Relaxed structures from a DFT study of these cases:
- (cyclopentadienyl)tris(dimethylamido)hafnium adsorbed on a full inhibitor layer of pivalic acid (bound by tBuCOOH → C5H9O2* + ½ H2; 3.8 per nm²) on bare Ru(0001)
- the reaction HfCp(NMe2)3 → C11H22HfN3* + H* (by C-H scission; HfCp(NMe2)3 = (cyclopentadienyl)tris(dimethylamido)hafnium) at a full inhibitor layer of pivalic acid (bound by tBuCOOH → C5H9O2* + ½ H2; 3.8 per nm²) on bare Ru(0001)
- the reaction [C5H9O2]* + HfCp(NMe2)3 → NMe2* + [C5H9O2]Hf(C5H5)(NMe2)2* (HfCp(NMe2)3 = (cyclopentadienyl)tris(dimethylamido)hafnium) at a full inhibitor layer of pivalic acid (bound by tBuCOOH → C5H9O2* + ½ H2; 3.8 per nm²) on bare Ru(0001)
- the reaction HfCp(NMe2)3 → Hf(C5H5)(NMe2)2* + NMe2* (HfCp(NMe2)3 = (cyclopentadienyl)tris(dimethylamido)hafnium) at a full inhibitor layer of pivalic acid (bound by tBuCOOH → C5H9O2* + ½ H2; 3.8 per nm²) on bare Ru(0001)
- (cyclopentadienyl)tris(dimethylamido)hafnium adsorbed on a full inhibitor layer of pivalic acid (bound by tBuCOOH → C5H9O2* + ½ H2; 3.8 per nm²), less one molecule per cell, on bare Ru(0001)
- the reaction HfCp(NMe2)3 → C11H22HfN3* + H* (by C-H scission; HfCp(NMe2)3 = (cyclopentadienyl)tris(dimethylamido)hafnium) at a full inhibitor layer of pivalic acid (bound by tBuCOOH → C5H9O2* + ½ H2; 3.8 per nm²), less one molecule per cell, on bare Ru(0001)
- the reaction HfCp(NMe2)3 → Hf(C5H5)(NMe2)2* + NMe2* (HfCp(NMe2)3 = (cyclopentadienyl)tris(dimethylamido)hafnium) at a full inhibitor layer of pivalic acid (bound by tBuCOOH → C5H9O2* + ½ H2; 3.8 per nm²), less one molecule per cell, on bare Ru(0001)
- the reaction [C5H9O2]* + HfCp(NMe2)3 → NMe2* + [C5H9O2]Hf(C5H5)(NMe2)2* (HfCp(NMe2)3 = (cyclopentadienyl)tris(dimethylamido)hafnium) at a full inhibitor layer of pivalic acid (bound by tBuCOOH → C5H9O2* + ½ H2; 3.8 per nm²), less one molecule per cell, on bare Ru(0001)

They can include metastable forms and reference structures, such as a clean host or a free molecule. Learned potentials proposed many of the starting structures, and made any amorphous part.

A slab (C41H77HfN3O12Ru100), relaxed in r2SCAN+rVV10 with the first 50 atoms held:
234
Lattice="13.485 0 0 -6.7425 11.6784 0 0 0 32.5" pbc="T T F"
Ru 0 1.557 6
Ru 2.697 1.557 6
Ru 5.394 1.557 6
Ru 8.091 1.557 6
Ru 10.788 1.557 6
Ru -1.349 3.893 6
Ru 1.348 3.893 6
Ru 4.045 3.893 6
Ru 6.742 3.893 6
Ru 9.439 3.893 6
Ru -2.697 6.229 6
Ru 0 6.229 6
Ru 2.697 6.229 6
Ru 5.394 6.229 6
Ru 8.091 6.229 6
Ru -4.046 8.564 6
Ru -1.349 8.564 6
Ru 1.348 8.564 6
Ru 4.045 8.564 6
Ru 6.742 8.564 6
Ru -5.394 10.9 6
Ru -2.697 10.9 6
Ru 0 10.9 6
Ru 2.697 10.9 6
Ru 5.394 10.9 6
Ru 1.348 0.779 8.126
Ru 4.045 0.779 8.126
Ru 6.742 0.779 8.126
Ru 9.439 0.779 8.126
Ru 12.136 0.779 8.126
Ru 0 3.114 8.126
Ru 2.697 3.114 8.126
Ru 5.394 3.114 8.126
Ru 8.091 3.114 8.126
Ru 10.788 3.114 8.126
Ru -1.349 5.45 8.126
Ru 1.348 5.45 8.126
Ru 4.045 5.45 8.126
Ru 6.742 5.45 8.126
Ru 9.439 5.45 8.126
Ru -2.697 7.786 8.126
Ru 0 7.786 8.126
Ru 2.697 7.786 8.126
Ru 5.394 7.786 8.126
Ru 8.091 7.786 8.126
Ru -4.046 10.121 8.126
Ru -1.349 10.121 8.126
Ru 1.348 10.121 8.126
Ru 4.045 10.121 8.126
Ru 6.742 10.121 8.126
Ru 8.089 1.55 10.248
Ru 6.742 3.898 10.241
Ru -2.7 6.231 10.243
Ru 5.39 6.225 10.237
Ru 2.692 10.898 10.248
Ru -0.009 1.558 10.252
Ru 2.696 1.562 10.254
Ru 5.399 1.562 10.259
Ru 10.787 1.557 10.263
Ru -1.352 3.889 10.264
Ru 1.351 3.89 10.251
Ru 4.041 3.894 10.25
Ru 9.448 3.89 10.261
Ru -0.001 6.224 10.259
Ru 2.693 6.232 10.257
Ru 8.086 6.237 10.259
Ru -4.044 8.568 10.278
Ru -1.349 8.564 10.26
Ru 1.351 8.572 10.27
Ru 4.035 8.564 10.251
Ru 6.746 8.562 10.263
Ru -5.394 10.895 10.255
Ru -2.702 10.895 10.261
Ru 0.003 10.901 10.28
Ru 5.398 10.895 10.258
Ru 1.344 0.791 12.31
Ru 4.037 0.808 12.266
Ru 6.715 0.813 12.339
Ru 9.413 0.768 12.271
Ru 12.116 0.764 12.309
Ru 2.688 3.105 12.282
Ru 5.42 3.143 12.297
Ru 8.103 3.133 12.268
Ru 0.039 3.152 12.285
Ru -1.334 5.43 12.292
Ru 1.312 5.436 12.291
Ru 9.434 5.403 12.265
Ru 4.01 5.451 12.31
Ru 6.76 5.46 12.277
Ru 0.007 7.725 12.278
Ru -2.689 7.75 12.318
Ru 2.723 7.773 12.337
Ru 5.419 7.807 12.274
Ru -1.344 10.102 12.316
Ru 4.064 10.107 12.28
Ru 6.707 10.087 12.282
Ru -4.063 10.156 12.344
Ru 10.798 3.101 12.352
Ru 8.106 7.763 12.353
Ru 1.33 10.128 12.359
O 1.347 0.62 14.368
O 11.773 0.738 14.38
O 6.246 0.984 14.405
O 5.752 3.168 14.357
O 3.77 5.552 14.387
O -2.839 7.376 14.38
O 8.408 7.441 14.436
O 3.198 7.717 14.4
O -1.194 9.89 14.383
O 1.045 10.004 14.442
O -4.226 10.386 14.449
O 10.849 2.777 14.45
C 11.082 1.635 14.947
C 5.82 2.043 14.943
C -3.952 7.113 14.923
H 8.671 0.584 15.02
H 9.183 4.412 15.038
C 3.645 6.674 14.962
C -0.083 9.755 14.969
C -4.956 11.277 14.974
H -0.365 7.204 15.179
H 7.696 5.29 15.432
H 6.129 10.369 15.429
H 3.224 1.702 15.53
H 8.55 2.288 15.507
H 1.335 7.625 15.471
H 3.698 3.389 15.675
H 6.203 7.046 15.691
H 7.332 9.091 15.685
C 8.868 1.296 15.829
C 8.675 5.006 15.806
H -2.129 5.126 15.763
H 5.693 5.361 15.77
C 0.342 7.615 15.909
H 3.73 10.817 15.935
C 6.89 9.99 16.116
C 10.347 1.274 16.234
C 3.762 2.415 16.158
C 9.523 6.23 16.178
H -2.043 11.576 16.208
H -0.106 1.08 16.296
C 5.224 1.981 16.342
C 5.629 6.321 16.276
H -2.199 8.694 16.305
H 4.565 8.868 16.258
C -0.07 9.042 16.326
C 4.17 6.755 16.392
C -5.508 11.046 16.375
C -2.557 5.761 16.543
H 8.263 0.982 16.682
H 8.544 4.374 16.687
H -1.891 6.598 16.704
C 3.934 11.552 16.715
H 0.337 6.958 16.782
H 1.874 9.879 16.751
H 6.297 0.199 16.874
C 5.272 0.561 16.854
H 6.011 3.925 16.941
C 4.106 8.163 16.942
H -3.939 9.655 16.868
C 0.638 0.644 16.959
H 10.436 3.3 16.979
H 3.416 4.787 16.956
C -1.427 8.998 17.006
H 4.972 11.461 17.016
H 1.412 1.39 17.132
H 3.269 2.456 17.133
H 7.99 7.494 17.089
H 3.081 8.469 17.114
H 6.411 9.731 17.061
C 10.615 2.292 17.336
C 5.946 2.91 17.319
C 3.385 5.813 17.306
H 6.078 6.245 17.269
C 0.963 9.626 17.281
C -4.483 10.469 17.335
H 2.341 6.121 17.379
C 8.9 6.966 17.368
H -1.697 9.959 17.429
H 6.956 2.553 17.527
H -2.598 5.186 17.472
H 3.31 11.32 17.581
H 11.642 2.23 17.703
H 0.053 4.21 17.74
H -3.772 11.228 17.656
H -3.886 7.688 17.79
H -1.385 8.283 17.832
H 0.589 10.523 17.777
H 0.172 0.414 17.921
H 4.87 0.519 17.869
H 4.638 8.202 17.897
H 8.651 6.242 18.148
H 1.192 8.897 18.063
H 9.949 2.089 18.178
H -4.994 10.085 18.222
H 5.393 2.93 18.262
H 3.821 5.849 18.309
C 0.42 3.864 18.721
H 1.516 3.969 18.709
H 0.182 2.804 18.813
H -0.297 6.461 18.789
H 9.335 3.825 19.678
C 0.126 6.022 19.706
H -2.9 6.196 19.696
H 1.211 6.207 19.686
H 11.092 0.399 19.782
N -0.168 4.61 19.813
H -0.036 0.618 20.223
H 9.939 1.528 20.504
C 9.699 4.341 20.555
C -3.131 5.594 20.562
H -0.279 6.579 20.557
C 10.877 1.001 20.677
N 11.952 1.922 20.959
C -0.288 1.185 21.132
H 0.544 1.859 21.347
Hf -1.373 3.93 21.305
H 10.722 0.295 21.508
C 9.61 3.886 21.895
C -2.803 5.906 21.902
H 13.128 0.463 21.96
H 1.505 5.027 21.981
H 9.17 2.957 22.223
H -2.288 6.792 22.244
C 10.215 4.851 22.726
N -0.087 4.019 22.895
C 1.218 4.636 22.958
H 1.988 3.914 23.272
H 1.248 5.466 23.682
H 10.321 4.795 23.798
H -1.424 2.942 24.112
C -0.468 3.47 24.179
H 0.277 2.745 24.54
H -0.566 4.247 24.955

A slab (C41H77HfN3O12Ru100), relaxed in r2SCAN+rVV10 with the first 50 atoms held:
234
Lattice="13.485 0 0 -6.7425 11.6784 0 0 0 32.5" pbc="T T F"
Ru 0 1.557 6
Ru 2.697 1.557 6
Ru 5.394 1.557 6
Ru 8.091 1.557 6
Ru 10.788 1.557 6
Ru -1.349 3.893 6
Ru 1.348 3.893 6
Ru 4.045 3.893 6
Ru 6.742 3.893 6
Ru 9.439 3.893 6
Ru -2.697 6.229 6
Ru 0 6.229 6
Ru 2.697 6.229 6
Ru 5.394 6.229 6
Ru 8.091 6.229 6
Ru -4.046 8.564 6
Ru -1.349 8.564 6
Ru 1.348 8.564 6
Ru 4.045 8.564 6
Ru 6.742 8.564 6
Ru -5.394 10.9 6
Ru -2.697 10.9 6
Ru 0 10.9 6
Ru 2.697 10.9 6
Ru 5.394 10.9 6
Ru 1.348 0.779 8.126
Ru 4.045 0.779 8.126
Ru 6.742 0.779 8.126
Ru 9.439 0.779 8.126
Ru 12.136 0.779 8.126
Ru 0 3.114 8.126
Ru 2.697 3.114 8.126
Ru 5.394 3.114 8.126
Ru 8.091 3.114 8.126
Ru 10.788 3.114 8.126
Ru -1.349 5.45 8.126
Ru 1.348 5.45 8.126
Ru 4.045 5.45 8.126
Ru 6.742 5.45 8.126
Ru 9.439 5.45 8.126
Ru -2.697 7.786 8.126
Ru 0 7.786 8.126
Ru 2.697 7.786 8.126
Ru 5.394 7.786 8.126
Ru 8.091 7.786 8.126
Ru -4.046 10.121 8.126
Ru -1.349 10.121 8.126
Ru 1.348 10.121 8.126
Ru 4.045 10.121 8.126
Ru 6.742 10.121 8.126
Ru 8.089 1.549 10.249
Ru 6.74 3.897 10.242
Ru -2.7 6.231 10.245
Ru 5.39 6.225 10.237
Ru 2.691 10.898 10.248
Ru -0.01 1.558 10.252
Ru 2.696 1.563 10.255
Ru 5.399 1.561 10.261
Ru 10.787 1.557 10.263
Ru -1.353 3.889 10.265
Ru 1.352 3.89 10.252
Ru 4.04 3.893 10.25
Ru 9.449 3.891 10.263
Ru -0.001 6.225 10.26
Ru 2.692 6.232 10.257
Ru 8.086 6.237 10.261
Ru -4.044 8.566 10.276
Ru -1.35 8.566 10.26
Ru 1.35 8.573 10.272
Ru 4.033 8.562 10.252
Ru 6.744 8.562 10.264
Ru -5.394 10.895 10.254
Ru -2.702 10.895 10.261
Ru 0.003 10.9 10.282
Ru 5.4 10.894 10.258
Ru 1.341 0.79 12.31
Ru 4.036 0.809 12.268
Ru 6.717 0.812 12.344
Ru 9.412 0.769 12.27
Ru 12.113 0.761 12.31
Ru 2.688 3.103 12.283
Ru 5.418 3.143 12.298
Ru 8.105 3.132 12.269
Ru 0.04 3.153 12.287
Ru -1.335 5.428 12.295
Ru 1.31 5.436 12.292
Ru 4.009 5.447 12.309
Ru 9.433 5.402 12.267
Ru 6.759 5.46 12.278
Ru 0.006 7.724 12.28
Ru -2.688 7.754 12.317
Ru 2.72 7.771 12.337
Ru 5.419 7.808 12.275
Ru -1.342 10.103 12.323
Ru 4.066 10.107 12.28
Ru 6.707 10.086 12.283
Ru -4.063 10.154 12.342
Ru 10.797 3.1 12.355
Ru 8.106 7.765 12.352
Ru 1.333 10.13 12.362
O 1.334 0.604 14.364
O 11.748 0.722 14.378
O 6.261 0.996 14.412
O 5.752 3.176 14.358
O 3.773 5.543 14.391
O -2.842 7.399 14.378
O 8.405 7.436 14.432
O 3.21 7.71 14.39
O -1.18 9.885 14.394
O 1.057 10.016 14.45
O -4.233 10.374 14.442
O 10.828 2.762 14.451
C 5.829 2.055 14.947
C -3.952 7.123 14.92
C 11.073 1.625 14.953
H 9.177 4.424 15.041
C 3.651 6.668 14.96
C -0.068 9.763 14.98
C -4.964 11.263 14.969
H 8.627 0.591 15.186
H -0.301 7.206 15.223
H 6.138 10.33 15.442
H 3.244 1.652 15.519
H 7.698 5.299 15.466
H 1.387 7.656 15.523
H 8.578 2.317 15.595
H 3.668 3.355 15.658
H -2.127 5.131 15.716
H 5.727 5.409 15.748
H 6.202 7.104 15.671
H 7.352 9.067 15.717
C 8.684 5.016 15.82
C 8.887 1.333 15.948
C 0.391 7.639 15.955
H 3.726 10.829 15.98
C 3.758 2.384 16.146
C 6.903 9.968 16.135
C 9.54 6.239 16.173
H 4.537 8.883 16.233
H -1.988 11.574 16.232
H -0.115 1.051 16.292
C 10.385 1.287 16.273
C 5.229 1.991 16.344
C 5.648 6.367 16.258
H -2.168 8.68 16.322
C -0.045 9.065 16.348
C 4.179 6.766 16.386
C -5.503 11.036 16.375
C -2.536 5.768 16.505
H 8.572 4.383 16.704
H -1.863 6.601 16.656
C 3.971 11.563 16.749
H 0.386 7 16.841
H -3.896 9.68 16.84
H 1.877 9.959 16.776
H 6.345 0.243 16.894
C 0.649 0.64 16.947
C 5.312 0.578 16.871
H 8.325 1.082 16.85
H 5.94 3.966 16.928
C 4.084 8.178 16.924
H 10.504 3.315 17.004
H 3.51 4.776 16.981
C -1.403 8.999 17.025
H 5.018 11.457 17.009
H 1.426 1.393 17.064
H 3.259 2.416 17.118
H 8.017 7.478 17.14
H 3.052 8.466 17.079
H 6.424 9.72 17.084
H 6.107 6.295 17.247
C 10.733 2.312 17.347
C 5.916 2.953 17.314
C 3.431 5.807 17.313
C 0.973 9.676 17.303
C -4.458 10.473 17.322
H -2.565 5.194 17.432
H 2.373 6.067 17.381
C 8.95 6.974 17.382
H -1.692 9.955 17.448
H 6.939 2.638 17.525
H 11.79 2.271 17.627
H -3.765 11.248 17.649
H 3.379 11.342 17.64
H -3.833 7.712 17.771
H 0.572 10.557 17.804
H 0.219 0.45 17.934
H 4.91 0.535 17.887
H 4.606 8.239 17.883
H -1.348 8.282 17.85
H 1.256 3.374 18.073
H -0.241 5.194 18.067
H 1.224 8.95 18.082
H 10.14 2.104 18.241
H 8.752 6.247 18.176
H -4.952 10.063 18.207
H 5.362 2.958 18.256
H 3.862 5.878 18.317
C 1.332 3.43 19.169
C -0.156 5.267 19.162
H 2.208 4.056 19.403
H 0.657 5.982 19.372
H 5.625 11.004 19.429
H 1.533 2.42 19.538
H -1.084 5.695 19.543
N 0.116 3.977 19.748
H 10.379 4.394 19.652
H -5.545 11.478 20.028
H 11.057 0.253 20.16
H 9.727 1.911 20.408
C 5.295 11.5 20.356
C 10.514 3.977 20.639
N 12.986 0.827 20.788
C 0.801 0.2 20.974
C 10.187 2.662 21.031
H 5.176 10.706 21.112
Hf -0.741 2.836 21.204
H 1.526 0.91 21.373
H -6.006 11.031 21.676
C -2.409 4.638 21.757
H 1.768 4.676 21.82
H -2.04 5.653 21.78
C 10.547 2.503 22.391
N 0.717 3.048 22.61
C 1.733 4.069 22.726
C 11.091 3.729 22.843
H 2.73 3.626 22.882
H 10.429 1.603 22.977
H 1.546 4.74 23.581
H -0.129 1.46 23.697
C 0.645 2.228 23.8
H -2.017 3.931 23.834
H 1.596 1.707 23.99
H 0.414 2.821 24.701

A slab (C41H77HfN3O12Ru100), relaxed in r2SCAN+rVV10 with the first 50 atoms held:
234
Lattice="13.485 0 0 -6.7425 11.6784 0 0 0 32.5" pbc="T T F"
Ru 0 1.557 6
Ru 2.697 1.557 6
Ru 5.394 1.557 6
Ru 8.091 1.557 6
Ru 10.788 1.557 6
Ru -1.349 3.893 6
Ru 1.348 3.893 6
Ru 4.045 3.893 6
Ru 6.742 3.893 6
Ru 9.439 3.893 6
Ru -2.697 6.229 6
Ru 0 6.229 6
Ru 2.697 6.229 6
Ru 5.394 6.229 6
Ru 8.091 6.229 6
Ru -4.046 8.564 6
Ru -1.349 8.564 6
Ru 1.348 8.564 6
Ru 4.045 8.564 6
Ru 6.742 8.564 6
Ru -5.394 10.9 6
Ru -2.697 10.9 6
Ru 0 10.9 6
Ru 2.697 10.9 6
Ru 5.394 10.9 6
Ru 1.348 0.779 8.126
Ru 4.045 0.779 8.126
Ru 6.742 0.779 8.126
Ru 9.439 0.779 8.126
Ru 12.136 0.779 8.126
Ru 0 3.114 8.126
Ru 2.697 3.114 8.126
Ru 5.394 3.114 8.126
Ru 8.091 3.114 8.126
Ru 10.788 3.114 8.126
Ru -1.349 5.45 8.126
Ru 1.348 5.45 8.126
Ru 4.045 5.45 8.126
Ru 6.742 5.45 8.126
Ru 9.439 5.45 8.126
Ru -2.697 7.786 8.126
Ru 0 7.786 8.126
Ru 2.697 7.786 8.126
Ru 5.394 7.786 8.126
Ru 8.091 7.786 8.126
Ru -4.046 10.121 8.126
Ru -1.349 10.121 8.126
Ru 1.348 10.121 8.126
Ru 4.045 10.121 8.126
Ru 6.742 10.121 8.126
Ru 8.09 1.549 10.245
Ru 4.042 3.894 10.25
Ru 6.742 3.898 10.238
Ru -2.703 6.233 10.242
Ru 5.39 6.225 10.236
Ru 2.693 10.899 10.246
Ru -0.007 1.553 10.254
Ru 2.699 1.561 10.253
Ru 5.4 1.561 10.257
Ru 10.787 1.555 10.261
Ru -1.352 3.888 10.265
Ru 1.351 3.888 10.253
Ru 9.448 3.89 10.258
Ru -0.001 6.225 10.262
Ru 2.698 6.236 10.255
Ru 8.087 6.237 10.259
Ru -4.043 8.567 10.279
Ru -1.35 8.565 10.258
Ru 1.352 8.574 10.269
Ru 4.035 8.563 10.251
Ru 6.746 8.562 10.265
Ru -5.393 10.895 10.255
Ru -2.701 10.895 10.258
Ru 0.003 10.903 10.28
Ru 5.4 10.895 10.259
Ru 1.35 0.786 12.312
Ru 4.037 0.809 12.263
Ru 6.716 0.815 12.341
Ru 9.414 0.769 12.267
Ru 12.113 0.763 12.315
Ru 0.041 3.132 12.298
Ru 2.701 3.095 12.279
Ru 5.421 3.146 12.295
Ru 8.106 3.134 12.265
Ru 10.787 3.097 12.35
Ru -1.352 5.441 12.307
Ru 1.329 5.443 12.305
Ru 4.013 5.449 12.31
Ru 9.432 5.4 12.262
Ru 6.76 5.46 12.275
Ru 0.007 7.739 12.274
Ru -2.687 7.754 12.321
Ru 2.722 7.779 12.338
Ru 5.419 7.806 12.273
Ru -1.343 10.105 12.313
Ru 4.066 10.108 12.279
Ru 6.707 10.087 12.281
Ru -4.06 10.152 12.341
Ru 8.104 7.762 12.355
Ru 1.335 10.133 12.358
H -0.002 4.678 13.417
O 1.358 0.595 14.38
O 11.777 0.756 14.405
O 6.225 0.99 14.418
O 5.741 3.178 14.364
O 3.769 5.544 14.404
O -2.839 7.382 14.398
O 3.186 7.709 14.414
O -1.195 9.901 14.39
O 10.826 2.785 14.472
O 8.406 7.429 14.454
O 1.046 10.018 14.454
O -4.219 10.356 14.457
C 5.795 2.052 14.944
C -3.952 7.108 14.934
H 8.652 0.577 14.995
C 11.067 1.643 14.96
C 3.641 6.669 14.969
C -0.084 9.772 14.971
C -4.949 11.246 14.975
H 9.164 4.393 15.063
H -0.348 7.212 15.201
H 6.123 10.353 15.412
H 3.176 1.739 15.503
H 8.518 2.271 15.501
H 7.695 5.29 15.456
H 1.346 7.655 15.479
H 3.675 3.42 15.636
H -2.144 5.086 15.741
H 6.205 7.08 15.679
H 7.309 9.063 15.681
C 8.836 1.277 15.816
C 8.67 4.996 15.831
H 5.717 5.392 15.764
C 0.355 7.637 15.924
H 3.691 10.809 15.918
C 3.719 2.45 16.131
C 6.873 9.967 16.107
C 10.309 1.259 16.234
C 9.532 6.214 16.186
H 4.519 8.882 16.238
H -2.101 11.593 16.19
H -0.071 1.062 16.274
C 5.171 1.997 16.334
C 5.645 6.352 16.271
H -2.194 8.683 16.288
C -0.073 9.06 16.332
C 4.182 6.763 16.396
C -5.514 11.006 16.373
C -2.546 5.735 16.524
H 8.221 0.949 16.658
H 8.533 4.371 16.717
H -1.868 6.57 16.655
C 3.913 11.536 16.699
H 0.364 6.992 16.805
H -3.951 9.61 16.849
H 1.863 9.904 16.768
H 6.22 0.212 16.9
C 5.197 0.579 16.851
H 5.972 3.933 16.937
C 4.091 8.173 16.939
C 0.656 0.615 16.951
H 10.43 3.277 17.006
H 3.48 4.782 16.982
C -1.436 9.007 16.996
H 6.382 9.714 17.05
H 4.962 11.448 16.962
H 1.457 1.336 17.119
H 3.214 2.509 17.101
H 0.399 4.691 17.076
H 8.026 7.477 17.144
H 3.06 8.454 17.122
C 5.896 2.919 17.315
C 3.426 5.81 17.323
H 6.105 6.28 17.261
C 0.946 9.659 17.291
C -4.503 10.408 17.334
C 10.545 2.259 17.359
H 2.375 6.1 17.384
C 8.942 6.947 17.396
H -1.725 9.97 17.402
H 6.904 2.554 17.525
H -2.578 5.168 17.46
H 3.315 11.291 17.581
H 0.116 2.946 17.68
H -3.796 11.157 17.688
H 11.545 2.143 17.788
H -3.831 7.665 17.804
H -1.398 8.303 17.834
H 0.565 10.563 17.767
H 0.18 0.411 17.913
H 4.766 0.54 17.856
C 0.158 4.006 17.883
H 4.639 8.236 17.885
H 9.81 2.074 18.15
H 1.17 8.943 18.089
H 8.711 6.214 18.177
H -5.025 9.99 18.201
H 5.34 2.944 18.258
H 3.858 5.867 18.327
H -0.827 6.397 18.771
H 0.936 6.267 18.937
N -0.107 4.438 19.095
C -0.02 5.887 19.302
H 5.561 11.46 19.377
H 11.115 0.947 19.942
H 1.168 0.045 19.956
H 9.859 3.054 20.138
C 12.032 0.429 20.22
H 2.057 3.33 20.184
H -2.771 5.58 20.299
H -0.095 6.12 20.365
N -0.383 1.363 20.534
C 0.833 0.617 20.831
Hf -0.59 3.351 20.901
C 10.404 3.479 20.969
C -2.622 4.818 21.05
H 2.716 4.774 20.951
H 1.644 1.278 21.133
H 5.075 11.451 21.076
C 2.256 3.797 21.156
H -6.08 11.579 21.647
H 3.001 3.174 21.67
N 1.041 3.941 21.949
C 10.795 2.808 22.149
C -1.947 4.972 22.281
H 10.608 1.771 22.382
H -1.469 5.873 22.635
C -1.977 3.725 22.957
H 1.803 5.547 23.081
C 1.337 4.561 23.219
H 2.041 3.953 23.805
H 0.433 4.693 23.811
H -1.544 3.51 23.921
